Relaxed structures from a DFT study of the aqueous equilibrium [Sn(OH)5(H2O)]⁻ ⇌ [Sn(OH)6]²⁻ + H⁺

They can include metastable forms and fragments. Learned potentials proposed many of the starting structures.

A dissolved species (6 H, 6 O and 1 Sn atoms, charge -2, singlet), relaxed in B3LYP-D4 in a continuum of water:
13
pbc="F F F"
Sn 0 0 0
O 0.471 -1.494 -1.391
O 1.349 -0.884 1.335
O -1.583 -1.139 0.764
O 1.583 1.14 -0.764
O -0.471 1.494 1.391
O -1.349 0.885 -1.335
H -0.045 -1.337 -2.196
H 0.868 -1.526 1.878
H -1.632 -1.969 0.266
H 1.632 1.97 -0.267
H 0.042 1.335 2.197
H -0.866 1.527 -1.878

A dissolved species (6 H, 6 O and 1 Sn atoms, charge -2, singlet), relaxed in B3LYP-D4 in a continuum of water:
13
pbc="F F F"
Sn 0.055 -0.073 -0.09
O -0.852 1.141 1.366
O -1.815 -0.645 -0.84
O 0.038 -1.644 1.296
O 0.953 -1.279 -1.539
O 1.963 0.447 0.6
O 0.067 1.505 -1.467
H -2.503 -0.189 -0.333
H 1.864 1.03 1.368
H 1.107 -2.158 -1.161
H -0.992 2.021 0.985
H 0.907 1.981 -1.38
H -0.792 -2.135 1.194

A dissolved species (6 H, 6 O and 1 Sn atoms, charge -2, singlet), relaxed in B3LYP-D4 in a continuum of water:
13
pbc="F F F"
Sn -0.183 0.117 -0.049
O -1.292 1.259 1.303
O -1.97 -0.638 -0.82
O -0.131 -1.505 1.287
O 0.939 -0.96 -1.462
O 1.57 0.914 0.794
O -0.298 1.69 -1.417
H -1.764 -1.23 -1.559
H 2.33 0.559 0.31
H 1.14 -1.832 -1.089
H -1.432 0.738 2.108
H 0.44 2.296 -1.256
H 0.65 -1.408 1.852

A dissolved species with 12 outer waters (30 H, 18 O and 1 Sn atoms, charge -2, singlet), relaxed in B3LYP-D4 in a continuum of water:
49
pbc="F F F"
Sn 0.424 -0.097 -0.208
O -0.667 0.267 1.55
O -1.285 -0.592 -1.274
O 0.516 -2.12 0.327
O 1.563 -0.316 -1.961
O 2.184 0.316 0.877
O 0.215 1.913 -0.698
H -1.225 -0.244 -2.18
H 2.926 0.407 0.248
H 1.696 -1.252 -2.226
H -0.949 -0.576 1.941
H 0.654 2.455 -0.018
H 1.238 -2.268 0.967
O -3.01 1.548 1.169
H -2.143 1.078 1.325
H -2.862 2.004 0.306
O -0.132 0.551 -3.869
H 0.562 0.242 -3.222
H -0.115 -0.105 -4.582
O -3.549 -1.051 0.02
H -3.625 -0.205 0.506
H -2.739 -0.892 -0.545
O -1.847 -2.68 1.637
H -0.993 -2.546 1.157
H -2.497 -2.157 1.12
O -2.689 3.509 3.035
H -2.583 4.347 2.562
H -2.88 2.838 2.328
O -2.23 2.787 -1.182
H -2.53 2.312 -1.971
H -1.29 2.461 -1.028
O 0.123 -4.058 -1.412
H 0.358 -4.895 -0.985
H 0.266 -3.352 -0.711
O 1.863 2.916 1.675
H 2.064 1.978 1.426
H 1.14 2.814 2.335
O 2.678 -1.887 2.302
H 3.524 -2.251 2.003
H 2.581 -1.021 1.811
O 2.051 -2.939 -2.972
H 1.352 -3.439 -2.478
H 1.75 -2.934 -3.893
O 3.994 0.63 -1.447
H 3.11 0.258 -1.736
H 4.616 -0.106 -1.538
O -0.211 2.183 3.404
H -1.027 2.725 3.347
H -0.37 1.443 2.758

A dissolved species with 12 outer waters (30 H, 18 O and 1 Sn atoms, charge -2, singlet), relaxed in B3LYP-D4 in a continuum of water:
49
pbc="F F F"
Sn 0.424 0.34 0.211
O -0.497 1.299 1.807
O -1.454 -0.161 -0.583
O 0.407 -1.456 1.312
O 1.398 -0.659 -1.368
O 2.276 0.865 1.081
O 0.499 2 -1.012
H -1.323 -0.395 -1.519
H 2.974 0.795 0.403
H 1.488 -1.602 -1.135
H -0.881 0.632 2.395
H 0.392 2.848 -0.539
H 1.128 -1.428 1.97
O -2.14 3.312 1.273
H -1.553 2.549 1.543
H -2.632 2.929 0.513
O 2.697 -0.864 3.06
H 3.449 -1.426 2.823
H 2.644 -0.181 2.331
O 2.224 3.382 1.988
H 2.25 2.435 1.664
H 1.984 3.317 2.924
O -1.596 -2.797 2.428
H -1.256 -3.694 2.563
H -0.827 -2.283 2.041
O -0.455 -1.152 -3.287
H -0.839 -1.992 -2.957
H 0.295 -0.971 -2.661
O 0.223 4.528 0.419
H -0.647 4.195 0.739
H 0.89 4.165 1.047
O 0.999 -3.46 -0.418
H 0.193 -3.543 -0.971
H 0.754 -2.793 0.275
O -2.886 -2.342 -0.001
H -2.392 -1.489 -0.162
H -2.537 -2.636 0.871
O 3.864 0.383 -1.385
H 4.498 -0.342 -1.282
H 2.973 -0.062 -1.464
O -1.387 -3.469 -1.958
H -1.782 -4.273 -2.328
H -2.011 -3.154 -1.25
O -3.278 1.796 -0.797
H -2.607 1.06 -0.707
H -4.117 1.405 -0.512
O -0.728 1.742 -3.402
H -0.804 0.773 -3.474
H -0.295 1.874 -2.515

A dissolved species with 12 outer waters (30 H, 18 O and 1 Sn atoms, charge -2, singlet), relaxed in B3LYP-D4 in a continuum of water:
49
pbc="F F F"
Sn 0.685 0.348 0.124
O -0.459 1.625 1.302
O -1.038 -0.635 -0.541
O 0.804 -0.996 1.732
O 1.839 -0.893 -1.11
O 2.417 1.349 0.798
O 0.537 1.688 -1.458
H -0.84 -1.095 -1.376
H 3.168 1.076 0.236
H 1.792 -1.83 -0.825
H -0.933 1.104 1.974
H 0.932 2.543 -1.219
H 1.571 -0.783 2.297
O 3.042 0.278 3.168
H 3.892 -0.172 3.057
H 2.881 0.743 2.298
O -1.5 -0.577 3.139
H -0.604 -0.744 2.752
H -2.081 -1.058 2.508
O 1.477 -3.71 -0.652
H 0.968 -3.909 -1.452
H 0.808 -3.7 0.078
O -0.17 -3.457 1.521
H 0.217 -2.544 1.656
H -1.113 -3.285 1.352
O -3.171 0.925 -1.135
H -2.938 1.793 -0.731
H -2.372 0.361 -0.946
O -5.004 -0.493 0.279
H -5.313 0.042 1.025
H -4.385 0.102 -0.225
O -0.57 1.231 -3.798
H 0.007 1.607 -4.479
H -0.139 1.476 -2.924
O -2.728 -1.99 1.028
H -2.097 -1.511 0.422
H -3.6 -1.583 0.829
O -2.19 3.219 0.11
H -1.523 2.639 0.592
H -2.752 3.59 0.806
O 0.161 -1.43 -3.234
H -0.126 -0.541 -3.537
H 0.852 -1.232 -2.553
O 4.285 0.135 -1.128
H 3.407 -0.347 -1.167
H 4.883 -0.469 -0.665
O 1.994 3.902 0.054
H 2.805 4.221 -0.369
H 2.221 2.988 0.384
